Relaxed surfaces of ThNBr (P4/nmm)

Miller indices refer to the conventional cell with roughly a = 4.1 Å, c = 7.5 Å. A slab's termination, or an adsorbate's site, needn't be the most stable one. Unless it was free, the lattice is the bulk crystal's, which may come from another functional.

A (001) slab (4 Br, 4 N and 4 Th atoms), relaxed in r2SCAN+rVV10:
12
Lattice="4.0684 0 0 0 4.0684 0 0 0 28.3719" pbc="T T F"
Br 3.051 3.051 7.462
Th 1.017 1.017 9.194
N 3.051 1.017 10.349
N 1.017 3.051 10.349
Th 3.051 3.051 11.506
Br 1.017 1.017 13.15
Br 3.051 3.051 15.222
Th 1.017 1.017 16.866
N 3.051 1.017 18.023
N 1.017 3.051 18.023
Th 3.051 3.051 19.178
Br 1.017 1.017 20.91

A (001) slab (6 Br, 6 N and 6 Th atoms), relaxed in r2SCAN+rVV10 with the first 8 atoms held:
18
Lattice="4.0684 0 0 0 4.0684 0 0 0 35.6769" pbc="T T F"
Br 1.017 1.017 13.257
Br 3.051 3.051 15.115
Th 1.017 1.017 16.703
N 3.051 1.017 17.838
N 1.017 3.051 17.838
Th 3.051 3.051 18.973
Br 1.017 1.017 20.562
Br 3.051 3.051 22.42
Br 3.051 3.051 7.568
Th 1.017 1.017 9.298
N 3.051 1.017 10.453
N 1.017 3.051 10.453
Th 3.051 3.051 11.611
Th 1.017 1.017 24.066
N 3.051 1.017 25.224
N 1.017 3.051 25.224
Th 3.051 3.051 26.379
Br 1.017 1.017 28.109
